Relaxed point defects in Ba2Sc2O5 (Pbam)

Each is one defect in a periodic cell, named by the atoms that it adds and removes. Nearby atoms may have rearranged, and its site needn't be the most stable one. Unless it was free, the lattice is the bulk crystal's, which may come from another functional.

One interstitial He atom (Ba16HeO40Sc16), relaxed in r2SCAN with the lattice free:
73
Lattice="-5.9708 -0.0076 -8.0052 5.9708 0.0076 -8.0052 17.8973 -11.7857 0" pbc="T T T"
Sc 16.491 -10.223 -14.015
O 14.799 -8.929 -14.015
O 11.82 -8.726 -14.015
O 8.951 -5.899 -14.015
O 6.082 -3.034 -14.015
O 3.099 -2.849 -14.015
Sc 1.386 -1.587 -14.015
O 0.002 -0.005 -14.015
O 16.069 -10.623 -12.017
Ba 13.334 -10.297 -12.011
Ba 10.349 -7.382 -12.01
O 13.089 -7.054 -12.011
O 4.809 -4.731 -12.016
Ba 7.549 -4.404 -12.017
Ba 4.569 -1.486 -12.008
O 1.806 -1.19 -12.006
Sc 16.494 -10.216 -10.014
O 14.794 -8.934 -10.015
O 11.815 -8.742 -10.002
Sc 7.537 -7.458 -10.013
Sc 13.508 -7.451 -10.012
O 8.948 -5.893 -10.012
Sc 4.389 -4.335 -10.013
Sc 10.36 -4.328 -10.012
O 6.083 -3.044 -10.023
O 3.103 -2.852 -10.01
Sc 1.403 -1.569 -10.01
O 0 0 -10.012
O 16.091 -10.596 -8.019
O 22.039 -10.615 -8.008
Ba 13.328 -10.3 -8.017
Ba 19.304 -10.29 -8.013
Ba 10.348 -7.381 -8.008
Ba 16.319 -7.374 -8.015
O 7.118 -7.061 -8.014
O 13.089 -7.054 -8.009
O 4.808 -4.732 -8.014
O 10.779 -4.724 -8.009
Ba 1.579 -4.412 -8.008
Ba 7.549 -4.404 -8.015
Ba -1.402 -1.493 -8.017
Ba 4.564 -1.488 -8.013
O 1.829 -1.163 -8.008
O 17.895 -11.78 -6.01
Sc 16.512 -10.199 -6.01
O 14.799 -8.937 -6.01
O 11.816 -8.751 -6.01
Sc 7.54 -7.454 -6.01
Sc 13.51 -7.456 -6.01
O 8.947 -5.887 -6.01
Sc 4.386 -4.34 -6.01
Sc 10.358 -4.322 -6.01
O 6.078 -3.06 -6.01
O 3.098 -2.857 -6.01
Sc 1.406 -1.562 -6.01
He -2.985 -0.004 -6.01
O 16.091 -10.596 -4.001
Ba 13.328 -10.3 -4.003
Ba 10.348 -7.381 -4.011
O 13.089 -7.055 -4.011
O 4.808 -4.732 -4.006
Ba 7.549 -4.403 -4.004
Ba 4.564 -1.488 -4.006
O 1.829 -1.163 -4.012
Sc 16.494 -10.216 -2.005
O 14.794 -8.934 -2.004
O 11.814 -8.742 -2.018
O 8.949 -5.893 -2.007
O 6.083 -3.044 -1.996
O 3.103 -2.852 -2.01
Sc 1.403 -1.569 -2.009
O 0 0 -2.007
O 1.807 -1.189 -0.014
